Relaxed structures from a DFT study of B on C's site next to O on C's site in SiC (P63mc)

They can include metastable forms and reference structures, such as a clean host or a free molecule. Learned potentials proposed many of the starting structures, and made any amorphous part.

A periodic cell (BC198OSi200, charge +1), relaxed in r2SCAN:
400
Lattice="15.3894 0 0 -7.6947 13.3276 0 0 0 20.1543" pbc="T T T"
Si -4.618 7.998 -0.002
Si 4.617 7.998 -0.002
Si 7.694 7.999 -0.001
Si -6.157 10.664 0.003
Si -3.079 10.664 -0.001
Si -0.001 10.664 -0.002
Si 3.077 10.664 -0.001
Si 6.156 10.664 0.003
C 6.164 0 1.889
C 9.224 0 1.889
C -1.554 2.7 1.884
C 1.553 2.7 1.884
C 4.613 2.665 1.891
C 7.694 2.666 1.89
C 10.776 2.665 1.891
C -3.079 5.336 1.89
C -0.001 5.339 1.887
C 3.078 5.336 1.89
C 6.155 5.33 1.89
C 9.234 5.33 1.89
C -4.612 7.989 1.89
C -1.539 7.997 1.889
C 1.538 7.998 1.889
C 4.611 7.989 1.89
C 7.694 7.995 1.891
C -6.138 10.637 1.895
C 6.137 10.637 1.895
C -3.075 10.66 1.891
C -0.001 10.662 1.89
C 3.074 10.66 1.891
C -4.584 13.325 1.89
C 4.583 13.325 1.89
B 7.694 13.308 1.92
Si -0.001 1.797 2.248
Si 3.079 1.766 2.507
Si 6.156 1.774 2.515
Si 9.232 1.774 2.515
Si 12.31 1.766 2.507
Si 4.617 4.443 2.516
Si 7.694 4.442 2.517
Si 10.771 4.443 2.516
Si -1.542 4.463 2.507
Si 1.54 4.463 2.507
Si -3.078 7.11 2.517
Si -0.001 7.117 2.516
Si 3.077 7.11 2.517
Si 6.155 7.108 2.518
Si 9.234 7.108 2.518
Si -4.611 9.762 2.517
Si -1.538 9.775 2.518
Si 1.537 9.775 2.518
Si 4.61 9.762 2.517
Si 7.694 9.775 2.517
Si -6.116 12.419 2.521
Si -3.063 12.438 2.516
Si -0.001 12.439 2.518
Si 3.061 12.438 2.516
Si 6.115 12.419 2.521
C 3.04 1.768 4.413
C 6.148 1.775 4.414
C 9.241 1.775 4.414
C 12.348 1.768 4.413
C -1.52 4.422 4.412
C 1.519 4.422 4.412
C 4.612 4.439 4.415
C 7.694 4.441 4.415
C 10.776 4.439 4.415
C -3.073 7.102 4.415
C -0.001 7.106 4.415
C 3.072 7.102 4.415
C 6.154 7.107 4.416
C 9.234 7.107 4.416
C -4.615 9.773 4.417
C -1.539 9.772 4.416
C 1.537 9.772 4.416
C 4.614 9.773 4.417
C 7.694 9.776 4.42
C -6.145 12.448 4.438
C -3.077 12.439 4.417
C -0.001 12.439 4.416
C 3.075 12.439 4.417
C 6.144 12.448 4.438
O -0.001 1.812 4.597
Si 4.616 2.668 5.041
Si 7.694 2.666 5.039
Si 10.772 2.668 5.041
Si -0.001 5.342 5.048
Si 3.083 5.331 5.043
Si 6.157 5.331 5.039
Si 9.232 5.331 5.039
Si 12.305 5.331 5.043
Si -1.539 7.998 5.041
Si 1.538 7.998 5.041
Si 4.616 7.993 5.041
Si 7.694 7.995 5.039
Si 10.772 7.993 5.041
Si 6.153 10.649 5.05
Si 9.236 10.649 5.05
Si -3.076 10.66 5.041
Si -0.001 10.662 5.04
Si 3.075 10.66 5.041
Si -1.538 13.325 5.042
Si 1.536 13.325 5.042
Si 1.593 2.702 5.087
Si 13.795 2.702 5.087
Si 7.694 13.237 5.066
Si -4.607 13.316 5.055
Si 4.605 13.316 5.055
C -0.001 0.009 6.92
C 3.082 0 6.936
C 6.156 -0.001 6.93
C 9.232 -0.001 6.93
C 12.306 0 6.936
C -1.532 2.662 6.932
C 1.531 2.662 6.932
C 4.613 2.663 6.927
C 7.694 2.664 6.927
C 10.775 2.663 6.927
C -3.076 5.329 6.928
C -0.001 5.332 6.93
C 3.075 5.329 6.928
C 6.154 5.329 6.927
C 9.234 5.329 6.927
C -4.616 7.994 6.929
C -1.539 7.996 6.928
C 1.538 7.996 6.928
C 4.615 7.994 6.929
C 7.694 7.994 6.929
C -3.078 10.661 6.929
C -0.001 10.662 6.929
C 3.076 10.661 6.929
C 6.154 10.658 6.935
C 9.234 10.658 6.935
Si 1.548 0.88 7.57
Si 4.622 0.887 7.567
Si 7.694 0.887 7.562
Si 10.766 0.887 7.567
Si 13.84 0.88 7.57
Si -0.001 3.566 7.574
Si 3.088 3.559 7.568
Si 6.158 3.554 7.56
Si 9.231 3.554 7.56
Si 12.301 3.559 7.568
Si -1.541 6.224 7.564
Si 1.54 6.224 7.564
Si 4.618 6.22 7.561
Si 7.694 6.218 7.56
Si 10.77 6.22 7.561
Si -3.078 8.885 7.561
Si -0.001 8.886 7.562
Si 3.077 8.885 7.562
Si 6.155 8.879 7.564
Si 9.233 8.879 7.564
Si -4.614 11.545 7.566
Si -1.538 11.549 7.562
Si 1.537 11.549 7.562
Si 4.613 11.545 7.566
Si 7.694 11.536 7.566
C 1.538 0.888 9.454
C 4.617 0.889 9.457
C 7.694 0.888 9.455
C 10.771 0.889 9.457
C 13.851 0.888 9.454
C -0.001 3.554 9.456
C 3.076 3.553 9.455
C 6.155 3.553 9.453
C 9.234 3.553 9.453
C 12.313 3.553 9.455
C -1.539 6.22 9.455
C 1.538 6.22 9.455
C 4.616 6.218 9.454
C 7.694 6.218 9.454
C 10.772 6.218 9.454
C -3.078 8.884 9.455
C -0.001 8.885 9.455
C 3.077 8.884 9.455
C 6.155 8.883 9.456
C 9.233 8.883 9.456
C -4.617 11.55 9.456
C 4.616 11.55 9.456
C -1.539 11.55 9.455
C 1.538 11.55 9.455
C 7.694 11.553 9.454
Si -0.001 -0.001 10.083
Si 6.157 -0.001 10.081
Si 9.231 -0.001 10.081
Si -1.54 2.665 10.083
Si 1.539 2.665 10.083
Si 4.619 2.664 10.081
Si 7.694 2.665 10.079
Si 10.769 2.664 10.081
Si -3.079 5.333 10.08
Si -0.001 5.335 10.082
Si 3.078 5.333 10.08
Si 6.156 5.33 10.079
Si 9.233 5.33 10.079
Si -4.617 7.996 10.08
Si -1.539 7.998 10.08
Si 1.538 7.998 10.08
Si 4.616 7.996 10.08
Si 7.694 7.995 10.081
Si -6.155 10.66 10.08
Si -3.077 10.661 10.08
Si -0.001 10.662 10.08
Si 3.076 10.661 10.08
Si 6.153 10.66 10.08
Si -4.614 13.326 10.081
Si 4.613 13.326 10.081
C -0.001 0 11.966
C 3.077 0 11.966
C 6.156 0 11.967
C 9.233 0 11.967
C 12.311 0 11.966
C -1.54 2.666 11.966
C 1.538 2.666 11.966
C 4.616 2.666 11.966
C 7.694 2.666 11.966
C 10.772 2.666 11.966
C -3.079 5.331 11.966
C -0.001 5.332 11.966
C 3.078 5.331 11.966
C 6.155 5.331 11.966
C 9.233 5.331 11.966
C -4.617 7.996 11.967
C -1.54 7.997 11.966
C 1.538 7.997 11.966
C 4.616 7.996 11.967
C 7.694 7.996 11.967
C -6.157 10.662 11.966
C -3.078 10.662 11.966
C -0.001 10.662 11.967
C 3.077 10.662 11.966
C 6.156 10.662 11.966
Si -0.001 1.777 12.597
Si 3.079 1.777 12.597
Si 6.156 1.777 12.598
Si 9.232 1.777 12.598
Si 12.31 1.777 12.597
Si -1.54 4.444 12.597
Si 1.539 4.444 12.597
Si 4.617 4.443 12.598
Si 7.694 4.443 12.598
Si 10.771 4.443 12.598
Si -3.079 7.109 12.598
Si -0.001 7.11 12.598
Si 3.077 7.109 12.598
Si 6.155 7.108 12.598
Si 9.233 7.108 12.598
Si -4.617 9.773 12.598
Si -1.539 9.774 12.598
Si 1.538 9.774 12.598
Si 4.616 9.773 12.598
Si 7.694 9.773 12.598
Si -6.156 12.438 12.597
Si -3.077 12.438 12.597
Si -0.001 12.439 12.598
Si 3.076 12.438 12.597
Si 6.155 12.438 12.597
C -0.001 1.778 14.489
C 3.078 1.778 14.49
C 6.156 1.778 14.492
C 9.233 1.778 14.492
C 12.31 1.778 14.49
C -1.54 4.445 14.489
C 1.539 4.445 14.489
C 4.616 4.444 14.492
C 7.694 4.443 14.492
C 10.772 4.444 14.492
C -3.079 7.109 14.492
C -0.001 7.11 14.491
C 3.077 7.109 14.492
C 6.155 7.109 14.493
C 9.233 7.109 14.493
C -4.617 9.774 14.491
C -1.539 9.774 14.492
C 1.538 9.774 14.492
C 4.616 9.774 14.491
C 7.694 9.774 14.492
C -6.156 12.44 14.49
C -3.077 12.439 14.49
C -0.001 12.439 14.492
C 3.076 12.439 14.49
C 6.155 12.44 14.49
Si -0.001 0 15.112
Si 3.079 -0.001 15.111
Si 6.156 0 15.114
Si 9.233 0 15.114
Si 12.309 -0.001 15.111
Si -1.54 2.668 15.109
Si 1.539 2.668 15.109
Si 4.617 2.666 15.113
Si 7.694 2.666 15.115
Si 10.771 2.666 15.113
Si -3.079 5.333 15.113
Si -0.001 5.334 15.112
Si 3.078 5.333 15.113
Si 6.156 5.332 15.116
Si 9.233 5.332 15.116
Si -4.618 7.998 15.115
Si -1.54 7.998 15.115
Si 1.539 7.998 15.115
Si 4.617 7.998 15.115
Si 7.694 7.998 15.116
Si -6.156 10.662 15.114
Si -3.078 10.663 15.115
Si -0.001 10.663 15.116
Si 3.077 10.663 15.115
Si 6.154 10.662 15.114
C -0.001 0.002 16.999
C 3.081 -0.001 16.996
C 6.156 0.001 17.003
C 9.232 0.001 17.003
C 12.307 -0.001 16.996
C -1.541 2.671 16.995
C 1.54 2.671 16.995
C 4.617 2.667 17.003
C 7.694 2.667 17.005
C 10.771 2.667 17.003
C -3.079 5.334 17.003
C -0.001 5.335 17.001
C 3.078 5.334 17.003
C 6.155 5.332 17.005
C 9.233 5.332 17.005
C -4.617 7.998 17.005
C -1.54 7.998 17.004
C 1.539 7.998 17.004
C 4.616 7.998 17.005
C 7.694 7.998 17.005
C -6.155 10.663 17.001
C -3.078 10.663 17.005
C -0.001 10.663 17.005
C 3.077 10.663 17.005
C 6.154 10.663 17.001
Si 1.545 0.891 17.618
Si 4.617 0.889 17.631
Si 7.694 0.889 17.633
Si 10.771 0.889 17.631
Si 13.843 0.891 17.618
Si -0.001 3.557 17.62
Si 3.08 3.557 17.625
Si 6.156 3.555 17.633
Si 9.232 3.555 17.633
Si 12.308 3.557 17.625
Si -1.54 6.222 17.631
Si 1.539 6.222 17.631
Si 4.617 6.222 17.633
Si 7.694 6.222 17.635
Si 10.771 6.222 17.633
Si -3.079 8.887 17.634
Si -0.001 8.887 17.634
Si 3.078 8.887 17.634
Si 6.155 8.887 17.635
Si 9.233 8.887 17.635
Si 7.694 11.548 17.628
Si -4.618 11.552 17.633
Si -1.54 11.552 17.634
Si 1.538 11.552 17.634
Si 4.617 11.552 17.633
C 1.553 0.898 19.503
C 4.619 0.89 19.528
C 7.694 0.89 19.529
C 10.769 0.89 19.528
C 13.836 0.898 19.503
C -0.001 3.559 19.521
C 3.084 3.562 19.525
C 6.156 3.555 19.532
C 9.233 3.555 19.532
C 12.304 3.562 19.525
C -1.54 6.222 19.529
C 1.539 6.222 19.529
C 4.617 6.221 19.531
C 7.694 6.221 19.532
C 10.771 6.221 19.531
C -3.079 8.887 19.531
C -0.001 8.886 19.531
C 3.078 8.887 19.531
C 6.155 8.886 19.532
C 9.234 8.886 19.532
C 7.694 11.545 19.518
C -4.618 11.553 19.531
C -1.539 11.551 19.531
C 1.538 11.551 19.531
C 4.616 11.553 19.531
Si -0.001 0.01 20.118
Si 3.08 0.001 20.149
Si 12.308 0.001 20.149
Si 1.548 2.671 20.112
Si 4.62 2.664 20.15
Si 10.769 2.664 20.15
Si 13.84 2.671 20.112
Si -3.081 5.337 20.149
Si -0.001 5.338 20.144
Si 3.079 5.337 20.149
Si 6.157 0 20.151
Si 9.231 0 20.151
Si 7.694 2.665 20.151
Si 6.156 5.332 20.152
Si 9.232 5.332 20.152
Si -1.54 8 20.151
Si 1.539 8 20.151

A periodic cell (BC198OSi200, net moment 1 μB), relaxed in r2SCAN:
400
Lattice="15.3894 0 0 -7.6947 13.3276 0 0 0 20.1543" pbc="T T T"
Si 1.534 2.66 0.001
Si 4.613 2.66 -0.002
Si 13.846 2.664 -0.001
Si -0.006 5.329 -0.001
Si 12.308 5.329 -0.001
Si -1.546 7.996 0.001
Si 10.766 7.996 0.002
Si -3.087 10.663 0.008
Si -0.007 10.662 -0.002
Si 9.212 10.65 0.011
Si -4.622 13.321 0.008
Si -1.544 13.326 0
Si 7.69 13.323 0.002
C -0.016 0.025 1.893
C 3.088 0.024 1.895
C 6.156 0.001 1.89
C 9.232 0 1.888
C 1.535 2.665 1.892
C 4.617 2.668 1.887
C 7.693 2.665 1.888
C 10.77 2.665 1.889
C 13.843 2.671 1.888
C -0.005 5.329 1.89
C 3.07 5.325 1.889
C 6.142 5.314 1.884
C 9.228 5.331 1.889
C 12.312 5.323 1.888
C -4.604 7.971 1.893
C -1.542 7.994 1.892
C 1.529 7.993 1.889
C 4.598 7.987 1.887
C 7.656 7.958 1.891
C 6.102 10.649 1.891
C -3.053 10.66 1.895
C 0.002 10.663 1.887
C 3.056 10.66 1.884
C 4.614 13.323 1.889
B 9.205 10.646 1.966
Si 7.623 9.733 2.446
Si -0.011 1.783 2.518
Si 3.083 1.783 2.52
Si 6.154 1.777 2.518
Si 9.232 1.777 2.516
Si 12.311 1.776 2.515
Si -1.544 4.44 2.518
Si 1.531 4.438 2.519
Si 4.608 4.434 2.516
Si 7.689 4.44 2.514
Si 10.77 4.444 2.515
Si -3.078 7.097 2.518
Si -0.008 7.105 2.519
Si 3.061 7.099 2.516
Si 6.127 7.079 2.507
Si 9.231 7.115 2.504
Si -4.589 9.757 2.536
Si -1.532 9.776 2.52
Si 1.526 9.771 2.516
Si 4.576 9.764 2.507
Si -3.081 12.438 2.521
Si -0.002 12.439 2.518
Si 3.073 12.437 2.514
Si 6.16 12.435 2.504
Si -6.157 12.472 2.536
O 7.303 9.548 4.303
C -0.005 1.775 4.418
C 3.088 1.797 4.419
C 6.16 1.783 4.416
C 9.236 1.779 4.414
C 12.316 1.768 4.413
C -1.545 4.44 4.416
C 1.53 4.439 4.416
C 4.608 4.438 4.414
C 7.691 4.447 4.413
C 10.766 4.452 4.413
C -3.083 7.106 4.418
C -0.008 7.104 4.416
C 3.059 7.098 4.413
C 6.12 7.077 4.41
C 9.21 7.155 4.406
C -4.54 9.764 4.444
C -1.517 9.774 4.419
C 1.53 9.769 4.414
C 4.572 9.759 4.41
C -3.066 12.447 4.422
C 0.006 12.441 4.416
C 3.08 12.435 4.413
C 6.184 12.397 4.406
C -6.127 12.511 4.444
Si 0.012 0.003 5.049
Si 6.165 0.006 5.04
Si 9.236 0.003 5.037
Si -1.538 2.665 5.039
Si 1.539 2.664 5.039
Si 4.62 2.67 5.041
Si 7.698 2.668 5.037
Si 10.773 2.666 5.036
Si -3.079 5.333 5.039
Si -0.006 5.328 5.038
Si 3.068 5.323 5.038
Si 6.141 5.31 5.039
Si 9.225 5.343 5.034
Si 7.636 7.926 5.032
Si -4.609 8.007 5.049
Si -1.541 7.998 5.039
Si 1.526 7.993 5.038
Si 4.586 7.98 5.038
Si 6.065 10.648 5.032
Si 0.005 10.664 5.041
Si 3.051 10.661 5.039
Si 4.622 13.315 5.034
Si 3.106 0.031 5.056
Si -3.038 10.672 5.056
Si -5.926 10.795 5.118
C 0.002 0 6.934
C 3.095 0.014 6.945
C 6.165 0.006 6.932
C 9.24 0.002 6.927
C -1.539 2.665 6.929
C 1.54 2.665 6.93
C 4.623 2.672 6.932
C 7.699 2.671 6.927
C 10.776 2.668 6.925
C -3.079 5.333 6.929
C -0.002 5.331 6.928
C 3.075 5.33 6.928
C 6.155 5.333 6.927
C 9.234 5.34 6.922
C -4.616 7.999 6.934
C -1.539 7.998 6.93
C 1.536 7.996 6.928
C 4.61 7.994 6.925
C 7.689 8.022 6.895
C 6.174 10.645 6.895
C -3.058 10.671 6.945
C 0.008 10.666 6.932
C 3.079 10.661 6.927
C 4.624 13.324 6.922
C -6.125 10.68 6.969
Si 7.694 6.223 7.547
Si 4.619 11.549 7.547
Si 1.547 0.891 7.564
Si 4.629 0.898 7.569
Si 7.701 0.893 7.56
Si 10.777 0.89 7.555
Si 13.854 0.89 7.56
Si 0.001 3.554 7.559
Si 3.079 3.553 7.56
Si 6.16 3.556 7.562
Si 9.236 3.558 7.555
Si 12.314 3.556 7.559
Si -1.539 6.221 7.559
Si 1.536 6.219 7.559
Si 4.612 6.216 7.558
Si 10.775 6.223 7.56
Si -3.072 8.892 7.564
Si -0.001 8.888 7.56
Si 3.072 8.884 7.559
Si 6.147 8.881 7.557
Si 9.241 8.896 7.554
Si -4.587 11.568 7.581
Si -1.525 11.558 7.569
Si 1.543 11.554 7.562
Si 7.707 11.553 7.554
C 7.696 6.228 9.442
C 6.156 8.886 9.446
C 9.234 8.888 9.448
C 4.624 11.548 9.442
C 7.696 11.55 9.448
C 1.543 0.889 9.458
C 4.625 0.895 9.462
C 7.701 0.893 9.455
C 10.777 0.89 9.451
C 13.853 0.89 9.454
C 0.001 3.555 9.455
C 3.08 3.555 9.455
C 6.16 3.558 9.455
C 9.236 3.558 9.45
C 12.313 3.556 9.453
C -1.538 6.221 9.455
C 1.539 6.22 9.454
C 4.616 6.22 9.452
C 10.774 6.222 9.454
C -3.076 8.889 9.458
C 0.001 8.887 9.455
C 3.078 8.885 9.452
C -4.602 11.56 9.472
C -1.53 11.556 9.462
C 1.544 11.553 9.455
Si 0.003 0.001 10.077
Si 3.086 0.007 10.087
Si 6.162 0.004 10.084
Si 9.238 0.002 10.078
Si 12.315 0.001 10.074
Si -1.538 2.667 10.078
Si 1.54 2.667 10.079
Si 4.62 2.67 10.081
Si 7.698 2.669 10.078
Si 10.775 2.668 10.075
Si -3.077 5.332 10.078
Si 0 5.332 10.078
Si 3.077 5.331 10.078
Si 6.157 5.335 10.074
Si 9.235 5.335 10.074
Si -4.615 7.999 10.077
Si -1.538 7.998 10.079
Si 1.538 7.997 10.078
Si 4.615 7.996 10.075
Si 7.697 8.001 10.075
Si -6.149 10.667 10.075
Si -3.069 10.666 10.087
Si 0.005 10.664 10.081
Si 3.081 10.662 10.074
Si 6.16 10.663 10.075
C 0.001 0 11.965
C 3.08 0.004 11.972
C 6.158 0.002 11.97
C 9.235 0.001 11.966
C 12.312 -0.001 11.962
C -1.539 2.666 11.965
C 1.539 2.667 11.967
C 4.618 2.668 11.969
C 7.696 2.667 11.966
C 10.773 2.666 11.964
C -3.078 5.332 11.965
C 0 5.332 11.966
C 3.078 5.332 11.966
C 6.157 5.333 11.963
C 9.232 5.333 11.962
C -4.617 7.998 11.965
C -1.538 7.997 11.967
C 1.539 7.997 11.966
C 4.617 7.997 11.963
C 7.694 7.998 11.962
C -6.155 10.664 11.964
C -3.074 10.663 11.972
C 0.002 10.663 11.969
C 3.08 10.663 11.963
C 6.156 10.662 11.962
Si 0 1.778 12.597
Si 3.078 1.78 12.601
Si 6.157 1.779 12.599
Si 9.234 1.778 12.597
Si 12.311 1.777 12.595
Si -1.54 4.443 12.597
Si 1.538 4.443 12.598
Si 4.617 4.444 12.597
Si 7.695 4.444 12.596
Si 10.772 4.444 12.595
Si -3.078 7.109 12.597
Si -0.001 7.108 12.598
Si 3.077 7.108 12.596
Si 6.155 7.109 12.595
Si 9.233 7.109 12.595
Si -4.616 9.775 12.598
Si -1.537 9.774 12.601
Si 1.54 9.774 12.597
Si 4.617 9.774 12.594
Si 7.696 9.775 12.595
Si -6.154 12.44 12.598
Si -3.076 12.441 12.601
Si 0.001 12.44 12.599
Si 3.079 12.439 12.596
Si 6.156 12.439 12.595
C -0.002 1.777 14.49
C 3.076 1.778 14.494
C 6.155 1.778 14.493
C 9.232 1.777 14.491
C 12.31 1.776 14.49
C -1.541 4.442 14.492
C 1.537 4.442 14.492
C 4.615 4.443 14.491
C 7.693 4.443 14.49
C 10.771 4.443 14.49
C -3.079 7.108 14.49
C -0.002 7.108 14.492
C 3.076 7.107 14.491
C 6.153 7.108 14.488
C 9.232 7.108 14.489
C -4.619 9.774 14.491
C -1.54 9.773 14.494
C 1.538 9.773 14.491
C 4.614 9.773 14.488
C 7.693 9.773 14.489
C -6.157 12.439 14.491
C -3.079 12.439 14.495
C -0.001 12.439 14.493
C 3.077 12.439 14.49
C 6.154 12.438 14.489
Si -0.001 0 15.114
Si 3.076 0 15.118
Si 6.154 0 15.117
Si 9.232 0 15.115
Si 12.31 -0.001 15.114
Si 1.537 2.665 15.117
Si 4.615 2.665 15.117
Si 7.693 2.666 15.115
Si 10.771 2.665 15.114
Si 13.849 2.665 15.115
Si -0.002 5.33 15.116
Si 3.076 5.33 15.115
Si 6.153 5.331 15.114
Si 9.232 5.331 15.114
Si 12.31 5.331 15.115
Si -4.618 7.996 15.114
Si -1.541 7.996 15.117
Si 1.537 7.996 15.115
Si 4.614 7.996 15.113
Si 7.692 7.996 15.112
Si -3.08 10.662 15.118
Si -0.002 10.662 15.116
Si 3.076 10.661 15.114
Si 6.153 10.661 15.112
Si 9.232 10.662 15.117
C 6.153 -0.001 17.005
C 9.231 0 17.003
C 12.309 -0.001 17.003
C 15.386 0.001 17
C 1.535 2.664 17.005
C 4.613 2.664 17.004
C 7.692 2.665 17.003
C 10.77 2.665 17.003
C 13.847 2.664 17.003
C -0.004 5.33 17.005
C 3.074 5.329 17.004
C 6.151 5.329 17.002
C 9.231 5.33 17.003
C 12.308 5.33 17.003
C -1.543 7.995 17.005
C 1.534 7.995 17.004
C 4.612 7.994 17.002
C 7.688 7.993 16.998
C 10.771 7.994 17
C -3.082 10.66 17.004
C -0.004 10.661 17.004
C 3.073 10.661 17.002
C 6.149 10.659 16.998
C 9.228 10.66 17.004
C -4.621 13.326 17.004
Si 1.535 0.885 17.637
Si 4.612 0.886 17.637
Si 7.691 0.887 17.635
Si 10.77 0.888 17.634
Si 13.848 0.887 17.635
Si -0.003 3.552 17.636
Si 3.074 3.551 17.635
Si 6.152 3.551 17.633
Si 9.231 3.553 17.634
Si 12.309 3.553 17.634
Si -1.543 6.219 17.636
Si 1.535 6.218 17.635
Si 4.612 6.217 17.632
Si 7.69 6.217 17.631
Si 10.77 6.219 17.635
Si -3.083 8.885 17.637
Si -0.005 8.884 17.635
Si 3.073 8.883 17.632
Si 6.151 8.883 17.63
Si 9.229 8.879 17.632
Si -4.622 11.548 17.64
Si -1.544 11.549 17.637
Si 1.534 11.55 17.633
Si 4.612 11.549 17.631
Si 7.687 11.551 17.632
C 1.534 0.885 19.533
C 4.612 0.886 19.531
C 7.691 0.887 19.53
C 10.769 0.888 19.53
C 13.845 0.888 19.53
C 6.151 3.549 19.527
C -0.004 3.552 19.531
C 3.073 3.55 19.531
C 9.23 3.552 19.53
C 12.308 3.553 19.529
C -1.543 6.218 19.531
C 1.534 6.217 19.531
C 4.61 6.215 19.529
C 7.687 6.211 19.528
C 10.769 6.216 19.53
C -3.084 8.884 19.533
C -0.006 8.884 19.531
C 3.07 8.883 19.529
C 6.147 8.88 19.527
C 9.225 8.867 19.515
C -4.623 11.548 19.529
C -1.544 11.549 19.531
C 4.605 11.549 19.528
C 1.532 11.551 19.527
C 7.674 11.553 19.515
Si 6.148 5.323 20.148
Si 4.607 7.992 20.148
Si 7.688 7.989 20.142
Si 3.066 10.661 20.148
Si 6.145 10.661 20.142
Si 9.229 -0.001 20.151
Si 12.308 -0.001 20.151
Si 7.691 2.663 20.151
Si 10.77 2.665 20.152
Si 3.071 5.326 20.152
Si 9.23 5.33 20.151
Si 1.531 7.994 20.152
